Relaxed structures: Fm-3m CaF2(110) on I41/a BaWO4(001)

3 cells of CaF2(110) on 2 of BaWO4(001), with [001] along [100]; the film is strained by +3.4% and −2.5% in the plane and +0.3% along its normal. The learned potential PET-MAD placed the film on the substrate, for up to three pairs of terminations. DFT then relaxed up to 6 Å on each side of the interface, with the rest of the substrate held and the rest of the film rigid, and the same atoms of each slab alone.

The interface (12 Ba, 30 Ca, 60 F, 48 O and 12 W atoms), relaxed in r2SCAN+rVV10:
162
Lattice="5.609 0 0 0 11.2181 0 0 0 50.4" pbc="T T F"
O 4.385 2.014 6.781
O 1.208 3.602 6.781
O 4.385 7.623 6.781
O 1.208 9.211 6.781
Ba 2.805 5.607 7.701
Ba 2.805 11.217 7.701
W 5.605 2.802 7.786
W 5.605 8.411 7.786
O 0.81 1.493 8.72
O 4.795 4.106 8.731
O 0.81 7.102 8.72
O 4.795 9.715 8.731
O 3.533 1.507 9.857
O 2.076 4.098 9.855
O 3.533 7.116 9.857
O 2.076 9.707 9.855
Ba 0.001 0 10.843
W 2.805 2.803 10.845
Ba 0.001 5.609 10.843
W 2.805 8.412 10.845
O 1.509 2.088 11.842
O 4.1 3.521 11.842
O 1.509 7.697 11.842
O 4.1 9.13 11.842
O 4.1 0.717 12.982
O 1.509 4.892 12.982
O 4.1 6.326 12.982
O 1.509 10.501 12.982
W 2.804 0 13.982
Ba 0 2.804 13.982
W 2.804 5.609 13.982
Ba 0 8.414 13.982
O 2.088 1.295 14.982
O 3.521 4.314 14.982
O 2.088 6.904 14.982
O 3.521 9.923 14.982
O 4.892 1.295 16.122
O 0.717 4.314 16.122
O 4.892 6.904 16.122
O 0.717 9.923 16.122
W 0 0 17.122
Ba 2.804 2.804 17.122
W 0 5.609 17.122
Ba 2.804 8.414 17.122
O 1.295 0.717 18.122
O 4.314 4.892 18.122
O 1.295 6.326 18.122
O 4.314 10.501 18.122
O 4.314 2.088 19.263
O 1.295 3.521 19.263
O 4.314 7.697 19.263
O 1.295 9.13 19.263
Ba 2.847 0.07 20.202
Ba 2.773 5.529 20.198
W 0.001 2.803 20.29
W 0.006 8.402 20.261
O 0.782 1.492 21.227
O 4.853 4.13 21.23
O 0.792 7.162 21.284
O 4.856 9.625 21.329
O 3.87 1.705 22.2
O 1.759 3.916 22.243
O 3.583 7.01 22.18
O 2.123 9.848 22.235
W 2.839 8.408 23.024
W 2.816 2.791 23.144
Ba 5.57 5.746 23.549
Ba 0.057 11.032 23.61
O 1.558 7.833 24.096
O 1.931 1.652 24.188
O 3.722 3.902 24.201
O 4.047 8.897 24.218
F 4.194 6.398 25.993
F 1.647 10.251 26.013
F 4.543 10.89 26.006
F 1.414 6.259 26.2
Ca 2.718 8.217 26.202
Ca 2.766 1.005 26.42
F 4.191 2.704 26.492
F 1.439 2.882 26.456
Ca 2.901 4.539 26.45
F 4.183 8.425 27.947
Ca 5.591 10.288 28.03
Ca 0.023 6.51 28.091
F 1.388 8.381 28.059
F 1.373 0.858 28.202
Ca 0.013 2.771 28.216
F 4.25 4.707 28.243
F 4.16 0.857 28.313
F 1.44 4.688 28.305
Ca 2.8 0.886 30.133
F 1.408 2.76 30.124
F 4.207 2.798 30.123
Ca 2.807 4.671 30.137
F 1.381 6.572 30.088
F 4.221 6.585 30.05
Ca 2.794 8.404 30.078
F 1.382 10.231 30.063
F 4.234 10.19 30.072
F 1.411 0.913 32.013
F 4.189 0.913 32.013
Ca 5.605 2.784 32.013
F 1.411 4.653 32.013
F 4.189 4.653 32.013
Ca 5.605 6.523 32.013
F 1.411 8.392 32.013
F 4.189 8.392 32.013
Ca 5.605 10.262 32.013
Ca 2.801 0.914 33.938
F 1.385 2.783 33.938
F 4.216 2.783 33.938
Ca 2.801 4.653 33.938
F 1.385 6.522 33.938
F 4.216 6.523 33.938
Ca 2.801 8.393 33.938
F 1.385 10.262 33.938
F 4.216 10.262 33.938
F 1.411 0.913 35.862
F 4.189 0.913 35.863
Ca 5.605 2.784 35.863
F 1.411 4.653 35.862
F 4.189 4.653 35.863
Ca 5.605 6.523 35.863
F 1.411 8.392 35.862
F 4.189 8.392 35.863
Ca 5.605 10.262 35.863
Ca 2.801 0.914 37.787
F 1.385 2.783 37.787
F 4.216 2.783 37.787
Ca 2.801 4.653 37.787
F 1.385 6.522 37.787
F 4.216 6.523 37.787
Ca 2.801 8.393 37.787
F 1.385 10.262 37.787
F 4.216 10.262 37.787
F 1.413 0.912 39.721
F 4.191 0.912 39.721
Ca 5.606 2.783 39.684
F 1.413 4.652 39.721
F 4.191 4.652 39.721
Ca 5.606 6.522 39.684
F 1.413 8.391 39.721
F 4.191 8.391 39.721
Ca 5.606 10.262 39.684
F 1.393 2.782 41.609
F 4.203 2.781 41.61
F 1.393 6.521 41.609
F 4.203 6.52 41.61
F 1.393 10.26 41.609
F 4.203 10.259 41.61
Ca 2.799 0.912 41.728
Ca 2.799 4.651 41.728
Ca 2.799 8.391 41.728
Ca 5.604 2.781 43.375
Ca 5.604 6.52 43.375
Ca 5.604 10.26 43.375
F 1.318 0.912 43.578
F 4.283 0.91 43.583
F 4.283 4.65 43.583
F 1.318 4.651 43.578
F 1.318 8.391 43.578
F 4.283 8.389 43.583

The strained slab of Fm-3m CaF2(110) alone (30 Ca and 60 F atoms), relaxed in r2SCAN+rVV10:
90
Lattice="5.609 0 0 0 11.2181 0 0 0 30.72" pbc="T T F"
F 1.471 2.782 6.699
F 4.125 2.782 6.699
F 1.471 6.522 6.699
F 4.125 6.522 6.699
F 1.471 10.261 6.699
F 4.125 10.261 6.699
Ca 2.798 0.913 6.885
Ca 2.798 4.652 6.885
Ca 2.798 8.391 6.885
Ca 5.603 2.783 8.544
Ca 5.603 6.522 8.544
Ca 5.603 10.261 8.544
F 1.397 0.913 8.656
F 4.198 0.913 8.656
F 1.397 4.652 8.656
F 4.198 4.652 8.656
F 1.397 8.392 8.656
F 4.198 8.392 8.656
F 1.384 2.783 10.545
F 4.212 2.783 10.545
F 1.384 6.523 10.545
F 4.212 6.523 10.545
F 1.384 10.262 10.545
F 4.212 10.262 10.545
Ca 2.798 0.914 10.582
Ca 2.798 4.653 10.582
Ca 2.798 8.393 10.582
F 1.408 0.914 12.472
F 4.186 0.914 12.473
Ca 5.602 2.785 12.473
F 1.408 4.654 12.472
F 4.186 4.654 12.473
Ca 5.602 6.524 12.473
F 1.408 8.393 12.472
F 4.186 8.393 12.473
Ca 5.602 10.263 12.473
Ca 2.798 0.915 14.397
F 1.382 2.784 14.397
F 4.213 2.784 14.397
Ca 2.798 4.654 14.397
F 1.382 6.523 14.397
F 4.213 6.524 14.397
Ca 2.798 8.394 14.397
F 1.382 10.263 14.397
F 4.213 10.263 14.397
F 1.408 0.914 16.322
F 4.186 0.914 16.322
Ca 5.602 2.785 16.322
F 1.408 4.654 16.322
F 4.186 4.654 16.322
Ca 5.602 6.524 16.322
F 1.408 8.393 16.322
F 4.186 8.393 16.322
Ca 5.602 10.263 16.322
Ca 2.798 0.915 18.247
F 1.382 2.784 18.247
F 4.213 2.784 18.246
Ca 2.798 4.654 18.247
F 1.382 6.523 18.247
F 4.213 6.524 18.246
Ca 2.798 8.394 18.247
F 1.382 10.263 18.247
F 4.213 10.263 18.246
Ca 5.603 2.784 20.144
Ca 5.603 6.523 20.144
Ca 5.603 10.263 20.144
F 1.411 0.913 20.18
F 4.188 0.913 20.181
F 1.411 4.653 20.18
F 4.188 4.653 20.181
F 1.411 8.392 20.18
F 4.188 8.392 20.181
F 1.39 2.783 22.068
F 4.2 2.782 22.07
F 1.39 6.522 22.068
F 4.2 6.521 22.07
F 1.39 10.261 22.068
F 4.2 10.26 22.07
Ca 2.796 0.913 22.188
Ca 2.796 4.652 22.188
Ca 2.796 8.392 22.188
Ca 5.601 2.782 23.834
Ca 5.601 6.521 23.834
Ca 5.601 10.261 23.834
F 1.315 0.913 24.037
F 4.28 0.911 24.043
F 1.315 4.652 24.037
F 4.28 4.651 24.043
F 1.315 8.392 24.037
F 4.28 8.39 24.043
